Relaxed structures from a DFT study of Cu at the coincidence interface of Ru(0001) with β-Si3N4(0001)

They can include metastable forms and reference structures, such as a clean host or a free molecule. Learned potentials proposed many of the starting structures, and made any amorphous part.

A periodic cell (CuN96Ru149Si72), relaxed in r2SCAN with the first 67 atoms held:
318
Lattice="13.5215 0 0 -6.7608 11.71 0 0 0 24.551" pbc="T T T"
Ru 2.24 0.791 0.638
Ru 4.955 5.45 0.638
Ru -3.128 5.488 0.618
Ru -0.438 5.472 0.638
Ru 6.314 7.772 0.618
Ru -3.189 10.163 0.618
Ru 4.944 0.763 0.735
Ru -0.457 0.888 0.662
Ru -1.814 3.144 0.735
Ru 6.22 3.066 0.662
Ru 9.002 3.11 0.68
Ru 7.588 5.405 0.707
Ru -1.715 7.775 0.707
Ru 0.995 7.759 0.662
Ru 3.627 7.806 0.735
Ru -0.434 10.147 0.68
Ru -5.877 10.243 0.707
Ru 4.95 10.166 0.68
Ru 7.614 0.785 0.839
Ru 10.392 0.82 0.839
Ru 3.578 3.05 0.823
Ru 0.849 3.183 0.823
Ru 2.329 5.48 0.823
Ru -4.508 7.808 0.788
Ru 2.273 10.108 0.839
N 11.282 1.07 21.818
N 2.063 1.39 21.819
N 6.953 1.432 21.818
N 4.525 4.998 21.819
N 0.169 5.326 21.819
N 8.827 5.316 21.804
N -2.257 8.893 21.804
N 2.044 9.211 21.818
N 6.948 9.215 21.804
Si 9.543 3.704 21.879
Si -1.563 5.524 21.944
Si 5.563 6.399 21.944
Si 5.194 9.401 21.879
Si -1.219 10.318 21.879
Si -4.003 11.5 21.944
N 4.497 0.027 22.009
Si 5.221 1.648 21.953
Si -1.186 2.462 21.953
N -2.228 3.9 22.009
Si 2.723 7.603 21.953
N 4.488 7.787 22.009
N 9.013 0.001 23.216
Si 10.805 0.17 23.215
Si 7.971 1.469 23.215
N 8.974 2.833 23.203
N 2.252 3.904 23.213
Si 8.375 6.158 23.232
N -4.508 7.808 23.184
Si -2.761 8.08 23.232
Si 7.904 9.185 23.232
Si 1.502 10.075 23.215
N -0.181 10.261 23.203
N 4.724 10.329 23.203
Si 1.597 2.174 23.281
Si 4.079 4.202 23.281
Si 1.082 5.337 23.281
N -0.166 2.264 23.372
N 4.882 2.631 23.372
N -2.109 6.414 23.38
N 6.606 6.427 23.38
N 2.041 6.818 23.372
N -4.501 10.583 23.38
Ru 10.341 3.921 2.738
Ru 4.985 8.603 2.738
Ru -1.804 10.901 2.738
Ru 0.917 1.541 2.775
Ru 3.595 1.507 2.804
Ru 6.291 1.57 2.788
Ru 11.735 1.579 2.788
Ru -0.494 3.943 2.804
Ru 2.254 3.905 2.825
Ru 4.969 3.929 2.776
Ru 7.65 3.891 2.764
Ru -1.824 6.234 2.848
Ru 0.876 6.246 2.776
Ru 9.013 6.204 2.758
Ru 3.661 6.265 2.805
Ru 6.311 6.27 2.846
Ru -3.116 8.608 2.758
Ru -0.431 8.588 2.765
Ru 2.259 8.568 2.787
Ru 7.626 8.613 2.757
Ru -4.486 10.92 2.847
Ru 6.301 10.948 2.764
Ru 8.995 1.583 2.865
Ru 0.896 10.903 2.864
Ru 3.634 10.941 2.864
Ru 2.249 0.779 4.925
Ru 4.962 0.771 4.935
Ru 7.647 0.779 4.935
Ru 10.369 0.795 4.934
Ru 13.067 0.783 4.927
Ru 0.886 3.117 4.923
Ru 3.618 3.116 4.925
Ru 6.31 3.121 4.927
Ru 9.016 3.144 4.923
Ru 11.707 3.123 4.936
Ru -0.452 5.471 4.925
Ru 2.253 5.481 4.924
Ru 4.962 5.464 4.926
Ru 7.666 5.458 4.909
Ru 10.356 5.454 4.923
Ru -4.508 7.808 4.907
Ru -1.8 7.816 4.906
Ru 0.902 7.808 4.926
Ru 3.61 7.818 4.935
Ru 6.303 7.821 4.922
Ru -3.142 10.147 4.922
Ru -0.47 10.142 4.923
Ru 2.262 10.138 4.934
Ru 4.973 10.136 4.923
Ru 7.651 10.15 4.908
Ru 9.021 6.265 7.049
Ru -3.17 8.586 7.048
Ru 7.676 8.578 7.049
Ru 11.738 1.55 7.099
Ru 0.9 1.563 7.081
Ru 3.615 1.579 7.087
Ru 6.318 1.585 7.099
Ru 9.023 1.566 7.093
Ru -0.442 3.893 7.088
Ru 2.256 3.906 7.059
Ru 4.961 3.901 7.08
Ru 7.672 3.902 7.069
Ru 10.377 3.889 7.073
Ru 3.591 6.248 7.086
Ru 6.32 6.245 7.087
Ru -1.8 6.256 7.085
Ru 0.905 6.251 7.081
Ru -0.45 8.599 7.068
Ru 2.234 8.584 7.098
Ru 4.943 8.591 7.074
Ru -4.511 10.928 7.086
Ru -1.793 10.947 7.074
Ru 0.897 10.936 7.089
Ru 3.607 10.926 7.092
Ru 6.304 10.928 7.066
Ru -0.426 0.748 9.247
Ru 2.25 0.812 9.164
Ru 7.668 0.797 9.221
Ru 10.376 0.771 9.222
Ru 4.971 0.857 9.213
Ru -1.745 3.077 9.213
Ru 0.928 3.108 9.215
Ru 9.022 3.12 9.216
Ru 3.61 3.155 9.215
Ru 6.328 3.162 9.245
Ru 4.936 5.45 9.164
Ru -0.424 5.455 9.165
Ru 2.226 5.454 9.213
Ru 7.727 5.456 9.159
Ru 10.352 5.469 9.151
Ru -4.507 7.808 9.24
Ru 0.862 7.807 9.245
Ru 3.536 7.783 9.212
Ru 6.321 7.819 9.151
Ru -1.825 7.868 9.157
Ru -3.149 10.135 9.151
Ru 2.239 10.148 9.221
Ru 4.953 10.148 9.216
Ru 7.621 10.1 9.158
Ru -0.451 10.158 9.215
Ru -1.845 6.281 11.114
Ru 6.365 6.27 11.114
Ru -4.513 10.879 11.113
Ru 10.531 3.914 11.229
Ru 4.884 8.445 11.23
Ru -1.888 11.065 11.23
Ru 11.728 1.419 11.29
Ru 9.041 1.508 11.274
Ru 6.432 1.645 11.29
Cu 2.255 3.905 11.34
Ru 7.655 4.011 11.336
Ru 0.833 6.209 11.349
Ru 9.041 6.182 11.308
Ru -0.537 8.535 11.33
Ru -3.108 8.645 11.31
Ru 7.592 8.6 11.31
Ru 2.128 8.655 11.29
Ru 3.548 10.938 11.271
Ru 6.408 10.885 11.333
Ru 0.935 10.98 11.271
Ru 0.978 1.524 11.351
Ru 3.57 1.666 11.358
Ru -0.336 3.895 11.359
Ru 4.959 3.989 11.35
Ru 3.533 6.164 11.356
N 2.099 1.393 13.226
N 4.509 5.025 13.226
N 0.156 5.295 13.225
N 8.662 5.287 13.225
N -2.152 8.765 13.227
N 7.008 9.373 13.226
N 11.314 1.213 13.32
N 6.817 1.388 13.319
Si 5.104 1.554 13.328
Si -1.206 2.612 13.326
Si 9.377 3.726 13.304
Si -1.573 5.587 13.286
Si 5.624 6.377 13.286
Si 2.864 7.547 13.328
N 2.156 9.116 13.321
Si 5.299 9.534 13.305
Si -1.156 10.161 13.306
Si -4.05 11.46 13.286
N 11.142 3.977 13.356
N 4.633 7.88 13.357
N -2.253 11.567 13.357
N 9.014 0.001 14.549
Si 10.767 0.256 14.625
Si 7.918 1.391 14.626
Si 1.571 2.3 14.623
N 2.254 3.905 14.555
Si 3.986 4.115 14.622
Si 1.206 5.298 14.622
Si 8.277 6.207 14.639
N -4.508 7.807 14.577
Si -2.754 7.97 14.64
Si 7.997 9.246 14.64
Si 1.599 10.066 14.626
N -0.176 2.52 14.725
N 4.668 2.492 14.725
N 8.935 2.831 14.703
N -2.045 6.39 14.745
N 6.555 6.384 14.746
N 2.269 6.702 14.725
N -0.157 10.226 14.703
N 4.745 10.365 14.703
N -4.51 10.649 14.745
N 4.518 0.002 16.111
N 11.268 1.057 16.113
N 2.022 1.43 16.1
N 6.973 1.425 16.113
Si 5.221 1.624 16.142
Si -1.205 2.475 16.142
Si 9.498 3.712 16.115
N 11.263 3.895 16.111
N 4.512 4.941 16.1
N 0.227 5.343 16.1
N 8.781 5.329 16.09
Si -1.534 5.51 16.145
Si 5.537 6.382 16.145
Si 2.744 7.615 16.142
N 4.501 7.817 16.111
N -2.245 8.845 16.09
N 2.041 9.231 16.113
N 6.985 9.249 16.09
Si 5.225 9.437 16.115
Si -1.202 10.274 16.115
Si -4.003 11.532 16.145
N 9.014 0.001 17.529
Si 10.771 0.195 17.537
Si 7.967 1.426 17.537
Si 1.539 2.289 17.54
N 2.253 3.905 17.531
Si 4.01 4.094 17.539
Si 1.211 5.331 17.54
Si 8.296 6.192 17.528
N -4.508 7.808 17.518
Si -2.75 7.994 17.528
Si 7.974 9.237 17.528
Si 1.542 10.092 17.538
N -0.22 2.46 17.581
N 4.741 2.485 17.581
N 8.996 2.867 17.552
N -2.017 6.382 17.578
N 6.534 6.364 17.579
N 2.239 6.769 17.581
N -0.22 10.262 17.552
N 4.744 10.294 17.552
N -4.518 10.678 17.579
N 4.505 0.003 19.029
N 11.286 1.036 18.98
N 2.016 1.423 18.984
N 6.981 1.452 18.98
Si 5.22 1.621 19.026
Si -1.208 2.477 19.026
Si 9.512 3.716 18.988
N -2.252 3.905 19.029
N 4.521 4.941 18.984
N 8.775 5.326 18.967
N 0.222 5.351 18.984
Si -1.538 5.521 19.023
Si 5.548 6.38 19.023
Si 2.747 7.616 19.026
N 4.506 7.805 19.029
N -2.239 8.842 18.967
N 2.013 9.225 18.981
N 6.983 9.255 18.967
Si 5.22 9.422 18.988
Si -1.213 10.286 18.988
Si -4.012 11.523 19.023
N 9.013 0.001 20.439
Si 10.776 0.181 20.407
Si 7.976 1.438 20.407
Si 1.538 2.287 20.418
N 9.018 2.867 20.419
N 2.253 3.905 20.444
Si 4.011 4.095 20.418
Si 1.209 5.332 20.418
Si 8.297 6.195 20.396
N -4.508 7.808 20.417
Si -2.753 7.993 20.397
Si 7.975 9.235 20.397
Si 1.528 10.094 20.407
N -0.231 10.281 20.419
N 4.733 10.274 20.419
N -0.217 2.463 20.471
N 4.736 2.486 20.471
N -2.03 6.382 20.467
N 6.54 6.375 20.467
N 2.239 6.764 20.471
N -4.513 10.666 20.467

A periodic cell (CuN96Ru149Si72), relaxed in r2SCAN with the first 67 atoms held:
318
Lattice="13.5215 0 0 -6.7608 11.71 0 0 0 24.551" pbc="T T T"
Ru 2.24 0.791 0.638
Ru 4.955 5.45 0.638
Ru -3.128 5.488 0.618
Ru -0.438 5.472 0.638
Ru 6.314 7.772 0.618
Ru -3.189 10.163 0.618
Ru 4.944 0.763 0.735
Ru -0.457 0.888 0.662
Ru -1.814 3.144 0.735
Ru 6.22 3.066 0.662
Ru 9.002 3.11 0.68
Ru 7.588 5.405 0.707
Ru -1.715 7.775 0.707
Ru 0.995 7.759 0.662
Ru 3.627 7.806 0.735
Ru -0.434 10.147 0.68
Ru -5.877 10.243 0.707
Ru 4.95 10.166 0.68
Ru 7.614 0.785 0.839
Ru 10.392 0.82 0.839
Ru 3.578 3.05 0.823
Ru 0.849 3.183 0.823
Ru 2.329 5.48 0.823
Ru -4.508 7.808 0.788
Ru 2.273 10.108 0.839
N 11.282 1.07 21.818
N 2.063 1.39 21.819
N 6.953 1.432 21.818
N 4.525 4.998 21.819
N 0.169 5.326 21.819
N 8.827 5.316 21.804
N -2.257 8.893 21.804
N 2.044 9.211 21.818
N 6.948 9.215 21.804
Si 9.543 3.704 21.879
Si -1.563 5.524 21.944
Si 5.563 6.399 21.944
Si 5.194 9.401 21.879
Si -1.219 10.318 21.879
Si -4.003 11.5 21.944
N 4.497 0.027 22.009
Si 5.221 1.648 21.953
Si -1.186 2.462 21.953
N -2.228 3.9 22.009
Si 2.723 7.603 21.953
N 4.488 7.787 22.009
N 9.013 0.001 23.216
Si 10.805 0.17 23.215
Si 7.971 1.469 23.215
N 8.974 2.833 23.203
N 2.252 3.904 23.213
Si 8.375 6.158 23.232
N -4.508 7.808 23.184
Si -2.761 8.08 23.232
Si 7.904 9.185 23.232
Si 1.502 10.075 23.215
N -0.181 10.261 23.203
N 4.724 10.329 23.203
Si 1.597 2.174 23.281
Si 4.079 4.202 23.281
Si 1.082 5.337 23.281
N -0.166 2.264 23.372
N 4.882 2.631 23.372
N -2.109 6.414 23.38
N 6.606 6.427 23.38
N 2.041 6.818 23.372
N -4.501 10.583 23.38
Ru 10.341 3.921 2.737
Ru 4.986 8.601 2.734
Ru -1.803 10.9 2.737
Ru 0.915 1.541 2.781
Ru 3.597 1.509 2.808
Ru 6.292 1.568 2.79
Ru 11.739 1.579 2.785
Ru -0.492 3.939 2.809
Ru 2.255 3.905 2.821
Ru 4.968 3.925 2.781
Ru 7.651 3.89 2.763
Ru -1.825 6.236 2.845
Ru 0.88 6.246 2.781
Ru 9.013 6.203 2.758
Ru 3.657 6.266 2.811
Ru 6.314 6.271 2.844
Ru -3.115 8.608 2.758
Ru -0.431 8.587 2.764
Ru 2.26 8.566 2.784
Ru 7.626 8.613 2.757
Ru -4.487 10.916 2.846
Ru 6.302 10.948 2.76
Ru 8.994 1.583 2.861
Ru 0.895 10.903 2.861
Ru 3.633 10.94 2.871
Ru 2.251 0.776 4.912
Ru 4.962 0.771 4.937
Ru 7.647 0.78 4.944
Ru 10.371 0.795 4.93
Ru 13.068 0.783 4.937
Ru 0.888 3.116 4.928
Ru 3.618 3.114 4.93
Ru 6.31 3.119 4.929
Ru 9.016 3.146 4.923
Ru 11.708 3.123 4.935
Ru -0.452 5.469 4.91
Ru 2.254 5.479 4.93
Ru 4.963 5.464 4.912
Ru 7.668 5.457 4.906
Ru 10.357 5.454 4.924
Ru -4.508 7.807 4.907
Ru -1.799 7.816 4.906
Ru 0.903 7.804 4.928
Ru 3.61 7.816 4.946
Ru 6.305 7.816 4.921
Ru -3.142 10.145 4.924
Ru -0.47 10.14 4.926
Ru 2.262 10.134 4.931
Ru 4.975 10.133 4.921
Ru 7.654 10.148 4.907
Ru 2.256 3.905 7.046
Ru 9.02 6.262 7.047
Ru -3.169 8.585 7.048
Ru 0.9 1.567 7.099
Ru 3.611 1.581 7.097
Ru 6.318 1.581 7.098
Ru 9.021 1.567 7.08
Ru 11.741 1.556 7.081
Ru -0.433 3.889 7.097
Ru 4.955 3.899 7.091
Ru 7.674 3.9 7.07
Ru 10.376 3.889 7.081
Ru 0.911 6.246 7.094
Ru 3.589 6.24 7.1
Ru 6.319 6.24 7.083
Ru -1.797 6.255 7.082
Ru -0.449 8.598 7.077
Ru 2.239 8.577 7.082
Ru 4.947 8.586 7.067
Ru 7.678 8.576 7.055
Ru -4.512 10.926 7.086
Ru -1.788 10.943 7.077
Ru 0.897 10.933 7.079
Ru 3.609 10.924 7.093
Ru 6.311 10.927 7.059
Ru 6.323 7.811 9.148
Ru 2.251 0.802 9.163
Ru 7.674 0.788 9.215
Ru 10.379 0.757 9.17
Ru 4.964 0.851 9.213
Ru -1.744 3.083 9.215
Ru 9.023 3.111 9.214
Ru 6.328 3.156 9.246
Ru 4.942 5.448 9.165
Ru -0.423 5.455 9.162
Ru 7.724 5.454 9.156
Ru 10.352 5.473 9.151
Ru -4.507 7.806 9.239
Ru 3.536 7.789 9.219
Ru -1.826 7.866 9.155
Ru -3.145 10.138 9.156
Ru 7.621 10.097 9.162
Ru -0.434 10.154 9.219
Ru 2.26 10.154 9.183
Ru 4.951 10.156 9.177
Ru 13.083 0.74 9.253
Ru 0.904 3.09 9.267
Ru 3.637 3.136 9.269
Ru 2.225 5.48 9.272
Ru 0.864 7.804 9.255
Ru -1.838 6.28 11.112
Ru 6.358 6.27 11.114
Ru -4.519 10.876 11.113
Ru 10.504 3.918 11.222
Ru 4.906 8.471 11.222
Ru -1.844 11.033 11.221
Ru 11.699 1.399 11.286
Ru 9.054 1.503 11.256
Ru 6.435 1.633 11.288
Ru 2.257 3.898 11.265
Ru 7.713 3.972 11.319
Ru 9.036 6.184 11.311
Ru -3.111 8.64 11.308
Ru -0.552 8.552 11.337
Ru 7.596 8.589 11.315
Ru 2.134 8.684 11.282
Cu 3.642 10.863 11.329
Ru 6.387 10.861 11.337
Ru 0.949 10.985 11.265
Ru 0.978 1.502 11.358
Ru 3.569 1.653 11.389
Ru -0.35 3.873 11.385
Ru 4.975 3.983 11.36
Ru 0.827 6.224 11.363
Ru 3.551 6.16 11.38
N 2.103 1.385 13.223
N 4.509 5.022 13.222
N 0.154 5.292 13.222
N 8.675 5.286 13.231
N -2.155 8.762 13.229
N 7.004 9.369 13.226
N 11.305 1.22 13.317
N 6.811 1.389 13.319
Si 5.102 1.548 13.332
Si -1.208 2.607 13.325
Si 9.381 3.722 13.313
Si -1.58 5.589 13.284
Si 5.624 6.381 13.284
Si 2.846 7.548 13.324
N 2.106 9.09 13.326
Si 5.294 9.523 13.309
Si -1.159 10.158 13.318
Si -4.048 11.444 13.284
N 11.145 3.977 13.356
N 4.621 7.877 13.355
N -2.254 11.561 13.362
N 2.252 3.899 14.519
N 2.247 11.705 14.535
Si 10.758 0.253 14.616
Si 7.914 1.387 14.623
Si 1.568 2.291 14.619
Si 3.988 4.113 14.62
Si 1.201 5.297 14.621
Si 8.277 6.204 14.64
N 9.011 7.806 14.58
Si -2.757 7.968 14.642
Si 7.993 9.243 14.641
Si 1.589 10.059 14.625
N -0.176 2.513 14.723
N 4.664 2.49 14.727
N 8.934 2.826 14.707
N -2.045 6.389 14.747
N 6.553 6.383 14.744
N 2.27 6.691 14.727
N -0.164 10.229 14.713
N 4.734 10.36 14.699
N -4.514 10.647 14.747
N 4.514 0.002 16.115
N 11.263 1.052 16.107
N 2.02 1.429 16.098
N 6.971 1.423 16.112
Si 5.22 1.622 16.144
Si -1.209 2.469 16.14
Si 9.496 3.709 16.118
N 11.262 3.891 16.11
N 4.509 4.938 16.097
N 0.225 5.337 16.098
N 8.779 5.327 16.092
Si -1.536 5.506 16.145
Si 5.534 6.381 16.144
Si 2.741 7.612 16.141
N 4.497 7.815 16.11
N -2.249 8.844 16.093
N 2.037 9.228 16.114
N 6.98 9.248 16.09
Si 5.219 9.436 16.114
Si -1.206 10.274 16.121
Si -4.006 11.53 16.146
N 9.011 -0.001 17.526
Si 10.768 0.193 17.534
Si 7.965 1.424 17.537
Si 1.536 2.286 17.538
N 2.252 3.902 17.521
Si 4.009 4.092 17.539
Si 1.209 5.329 17.539
Si 8.293 6.19 17.529
N 9.011 7.806 17.519
Si -2.753 7.992 17.529
Si 7.97 9.236 17.528
Si 1.54 10.09 17.537
N -0.223 2.456 17.579
N 4.74 2.483 17.582
N 8.994 2.865 17.554
N -2.018 6.38 17.578
N 6.531 6.362 17.578
N 2.237 6.767 17.582
N -0.222 10.261 17.556
N 4.741 10.292 17.551
N -4.521 10.677 17.579
N 4.503 0.002 19.03
N 11.284 1.035 18.978
N 2.015 1.422 18.983
N 6.98 1.45 18.981
Si 5.219 1.62 19.027
Si -1.21 2.475 19.025
Si 9.511 3.714 18.989
N -2.253 3.904 19.028
N 4.518 4.94 18.983
N 0.221 5.348 18.983
N 8.774 5.325 18.968
Si -1.539 5.519 19.023
Si 5.546 6.379 19.022
Si 2.745 7.615 19.026
N 4.504 7.804 19.028
N -2.242 8.841 18.968
N 2.012 9.225 18.981
N 6.981 9.254 18.967
Si 5.218 9.421 18.988
Si -1.215 10.284 18.99
Si -4.013 11.522 19.023
N 9.013 0.001 20.438
Si 10.776 0.181 20.407
Si 7.975 1.437 20.407
Si 1.537 2.286 20.418
N 9.017 2.867 20.42
N 2.252 3.904 20.441
Si 4.01 4.094 20.418
Si 1.208 5.331 20.418
Si 8.296 6.195 20.397
N 9.012 7.807 20.417
Si -2.754 7.993 20.398
Si 7.974 9.235 20.397
Si 1.527 10.094 20.407
N -0.232 10.281 20.42
N 4.732 10.274 20.419
N -0.218 2.462 20.469
N 4.735 2.486 20.471
N -2.031 6.382 20.467
N 6.539 6.374 20.466
N 2.239 6.763 20.471
N -4.514 10.666 20.467

A periodic cell (CuN96Ru149Si72), relaxed in r2SCAN with the first 67 atoms held:
318
Lattice="13.5215 0 0 -6.7608 11.71 0 0 0 24.551" pbc="T T T"
Ru 2.24 0.791 0.638
Ru 4.955 5.45 0.638
Ru -3.128 5.488 0.618
Ru -0.438 5.472 0.638
Ru 6.314 7.772 0.618
Ru -3.189 10.163 0.618
Ru 4.944 0.763 0.735
Ru -0.457 0.888 0.662
Ru -1.814 3.144 0.735
Ru 6.22 3.066 0.662
Ru 9.002 3.11 0.68
Ru 7.588 5.405 0.707
Ru -1.715 7.775 0.707
Ru 0.995 7.759 0.662
Ru 3.627 7.806 0.735
Ru -0.434 10.147 0.68
Ru -5.877 10.243 0.707
Ru 4.95 10.166 0.68
Ru 7.614 0.785 0.839
Ru 10.392 0.82 0.839
Ru 3.578 3.05 0.823
Ru 0.849 3.183 0.823
Ru 2.329 5.48 0.823
Ru -4.508 7.808 0.788
Ru 2.273 10.108 0.839
N 11.282 1.07 21.818
N 2.063 1.39 21.819
N 6.953 1.432 21.818
N 4.525 4.998 21.819
N 0.169 5.326 21.819
N 8.827 5.316 21.804
N -2.257 8.893 21.804
N 2.044 9.211 21.818
N 6.948 9.215 21.804
Si 9.543 3.704 21.879
Si -1.563 5.524 21.944
Si 5.563 6.399 21.944
Si 5.194 9.401 21.879
Si -1.219 10.318 21.879
Si -4.003 11.5 21.944
N 4.497 0.027 22.009
Si 5.221 1.648 21.953
Si -1.186 2.462 21.953
N -2.228 3.9 22.009
Si 2.723 7.603 21.953
N 4.488 7.787 22.009
N 9.013 0.001 23.216
Si 10.805 0.17 23.215
Si 7.971 1.469 23.215
N 8.974 2.833 23.203
N 2.252 3.904 23.213
Si 8.375 6.158 23.232
N -4.508 7.808 23.184
Si -2.761 8.08 23.232
Si 7.904 9.185 23.232
Si 1.502 10.075 23.215
N -0.181 10.261 23.203
N 4.724 10.329 23.203
Si 1.597 2.174 23.281
Si 4.079 4.202 23.281
Si 1.082 5.337 23.281
N -0.166 2.264 23.372
N 4.882 2.631 23.372
N -2.109 6.414 23.38
N 6.606 6.427 23.38
N 2.041 6.818 23.372
N -4.501 10.583 23.38
Ru 10.341 3.921 2.734
Ru 4.984 8.601 2.737
Ru -1.805 10.898 2.738
Ru 0.914 1.54 2.779
Ru 3.594 1.506 2.806
Ru 6.288 1.567 2.784
Ru 11.735 1.576 2.787
Ru -0.494 3.937 2.809
Ru 2.253 3.904 2.82
Ru 4.966 3.924 2.778
Ru 7.649 3.887 2.77
Ru -1.829 6.233 2.846
Ru 0.877 6.243 2.78
Ru 9.013 6.201 2.756
Ru 3.657 6.262 2.809
Ru 6.31 6.27 2.838
Ru -3.117 8.606 2.759
Ru -0.432 8.586 2.764
Ru 2.257 8.566 2.787
Ru 7.625 8.612 2.757
Ru -4.488 10.914 2.844
Ru 6.301 10.945 2.764
Ru 8.993 1.58 2.861
Ru 0.894 10.901 2.864
Ru 3.633 10.937 2.863
Ru 2.246 0.772 4.91
Ru 4.956 0.766 4.934
Ru 7.643 0.774 4.94
Ru 10.37 0.788 4.931
Ru 13.065 0.778 4.926
Ru 0.885 3.111 4.925
Ru 3.61 3.11 4.926
Ru 6.305 3.116 4.921
Ru 9.014 3.137 4.917
Ru 11.706 3.117 4.933
Ru 10.355 5.449 4.934
Ru -0.456 5.466 4.912
Ru 2.251 5.475 4.927
Ru 4.958 5.459 4.918
Ru 7.661 5.453 4.899
Ru -1.803 7.811 4.907
Ru 0.899 7.802 4.929
Ru 3.607 7.813 4.937
Ru 6.3 7.818 4.92
Ru 9.01 7.803 4.905
Ru -3.147 10.14 4.922
Ru -0.473 10.136 4.925
Ru 2.26 10.133 4.934
Ru 4.972 10.131 4.924
Ru 7.648 10.144 4.907
Ru 2.249 3.901 7.046
Ru 9.017 6.255 7.036
Ru -3.176 8.573 7.047
Ru 9.023 1.548 7.08
Ru 11.736 1.539 7.095
Ru 0.895 1.56 7.091
Ru 3.603 1.574 7.097
Ru 6.306 1.569 7.078
Ru -0.44 3.884 7.096
Ru 4.943 3.895 7.08
Ru 7.668 3.892 7.057
Ru 10.377 3.883 7.064
Ru -1.808 6.245 7.089
Ru 0.904 6.24 7.091
Ru 3.585 6.235 7.097
Ru 6.309 6.239 7.067
Ru -0.457 8.59 7.069
Ru 2.231 8.574 7.093
Ru 4.939 8.583 7.074
Ru 7.671 8.568 7.058
Ru -4.516 10.919 7.083
Ru -1.799 10.935 7.07
Ru 0.893 10.927 7.089
Ru 3.602 10.919 7.091
Ru 6.299 10.918 7.071
Ru 7.727 5.429 9.121
Ru 6.318 7.805 9.148
Ru 2.242 0.793 9.163
Ru 4.952 0.839 9.203
Ru 7.66 0.792 9.211
Ru 10.374 0.759 9.217
Ru -1.75 3.073 9.211
Ru 9.009 3.103 9.159
Ru 6.324 3.162 9.192
Ru -0.432 5.448 9.163
Ru 4.941 5.437 9.164
Ru 10.329 5.449 9.168
Ru 3.539 7.773 9.217
Ru 9.001 7.783 9.238
Ru -1.833 7.854 9.157
Ru -3.157 10.12 9.153
Ru -0.45 10.148 9.212
Ru 2.232 10.137 9.218
Ru 4.941 10.141 9.216
Ru 7.618 10.09 9.159
Ru 13.09 0.737 9.251
Ru 0.898 3.087 9.264
Ru 3.625 3.131 9.255
Ru 2.22 5.477 9.266
Ru 0.855 7.798 9.251
Ru 6.382 6.243 11.105
Ru -1.849 6.263 11.11
Ru -4.516 10.871 11.117
Ru 10.483 3.887 11.238
Ru 4.913 8.448 11.223
Ru -1.874 11.04 11.215
Ru 11.718 1.412 11.29
Ru 9.032 1.501 11.256
Ru 6.411 1.652 11.261
Ru 2.271 3.899 11.258
Cu 7.709 3.887 11.311
Ru 9.006 6.146 11.344
Ru -3.133 8.606 11.31
Ru -0.56 8.559 11.334
Ru 2.125 8.646 11.291
Ru 7.597 8.585 11.321
Ru 6.381 10.849 11.336
Ru 3.531 10.935 11.268
Ru 0.919 10.973 11.268
Ru 0.971 1.503 11.355
Ru 3.559 1.65 11.372
Ru -0.366 3.889 11.371
Ru 4.952 3.975 11.355
Ru 0.817 6.211 11.355
Ru 3.545 6.164 11.384
N 2.107 1.404 13.218
N 4.524 5.037 13.219
N 0.161 5.311 13.225
N -2.135 8.774 13.221
N 7.013 9.389 13.227
N 11.326 1.214 13.322
N 6.838 1.391 13.301
Si 5.128 1.563 13.32
Si -1.204 2.614 13.331
Si 9.383 3.812 13.323
N 8.798 5.404 13.306
Si -1.572 5.603 13.29
Si 5.663 6.38 13.282
Si 2.885 7.562 13.333
N 2.18 9.13 13.324
Si 5.302 9.537 13.309
Si -1.138 10.174 13.306
Si -4.036 11.468 13.281
N 11.162 3.986 13.359
N 4.656 7.879 13.356
N -2.24 11.577 13.352
N 9.024 0.019 14.55
N 2.265 3.917 14.518
Si 10.775 0.265 14.627
Si 7.93 1.415 14.614
Si 1.578 2.308 14.618
Si 4.002 4.126 14.615
Si 1.213 5.315 14.619
N -4.49 7.865 14.614
Si -2.736 7.995 14.645
Si 8.004 9.282 14.647
Si 1.612 10.081 14.626
N -0.167 2.528 14.725
N 4.684 2.503 14.716
N 8.928 2.872 14.693
Si 8.319 6.263 14.681
N 2.28 6.713 14.725
N -0.145 10.236 14.706
N 4.748 10.372 14.706
N -4.506 10.682 14.746
N -2.026 6.414 14.751
N 6.581 6.395 14.752
N 4.53 0.017 16.11
N 11.276 1.068 16.113
N 2.034 1.449 16.099
N 6.985 1.44 16.104
Si 5.234 1.637 16.137
Si -1.199 2.487 16.142
Si 9.501 3.735 16.118
N -2.251 3.908 16.11
N 4.522 4.95 16.095
N 0.237 5.35 16.097
N 8.8 5.357 16.12
Si -1.525 5.524 16.145
Si 5.551 6.392 16.143
Si 2.753 7.626 16.144
N 4.51 7.826 16.112
N -2.23 8.863 16.098
N 2.051 9.243 16.115
N 6.989 9.271 16.094
Si 5.23 9.448 16.119
Si -1.189 10.29 16.119
Si -3.991 11.552 16.147
N 9.02 0.012 17.529
Si 10.777 0.205 17.538
Si 7.974 1.437 17.533
Si 1.545 2.3 17.54
N 2.261 3.915 17.522
Si 4.018 4.103 17.536
Si 1.218 5.341 17.538
Si 8.303 6.207 17.548
N -4.502 7.823 17.532
Si -2.742 8.007 17.531
Si 7.98 9.252 17.531
Si 1.55 10.102 17.54
N -0.214 2.47 17.582
N 4.749 2.494 17.577
N 9.001 2.879 17.55
N -2.007 6.394 17.58
N 6.538 6.375 17.585
N 2.245 6.778 17.581
N -0.211 10.276 17.557
N 4.746 10.303 17.555
N -4.511 10.692 17.576
N 4.509 0.011 19.029
N 11.29 1.043 18.982
N 2.021 1.431 18.983
N 6.986 1.459 18.977
Si 5.225 1.628 19.023
Si -1.204 2.483 19.026
Si 9.516 3.722 18.99
N -2.248 3.912 19.029
N 4.524 4.947 18.983
N 8.78 5.332 18.979
N 0.227 5.355 18.982
Si -1.534 5.528 19.022
Si 5.55 6.387 19.025
Si 2.75 7.623 19.028
N 4.508 7.812 19.031
N -2.234 8.851 18.971
N 2.017 9.232 18.982
N 6.986 9.265 18.967
Si 5.223 9.429 18.989
Si -1.208 10.294 18.99
Si -4.007 11.532 19.023
N 9.015 0.004 20.439
Si 10.778 0.185 20.407
Si 7.977 1.44 20.406
Si 1.54 2.29 20.419
N 9.02 2.869 20.418
N 2.255 3.908 20.442
Si 4.013 4.098 20.416
Si 1.21 5.335 20.418
Si 8.297 6.2 20.403
N -4.507 7.812 20.421
Si -2.751 7.997 20.397
Si 7.977 9.239 20.397
Si 1.53 10.097 20.409
N -0.229 10.286 20.422
N 4.734 10.278 20.42
N -0.215 2.466 20.472
N 4.738 2.49 20.47
N -2.028 6.386 20.467
N 6.541 6.379 20.47
N 2.241 6.767 20.47
N -4.511 10.671 20.465
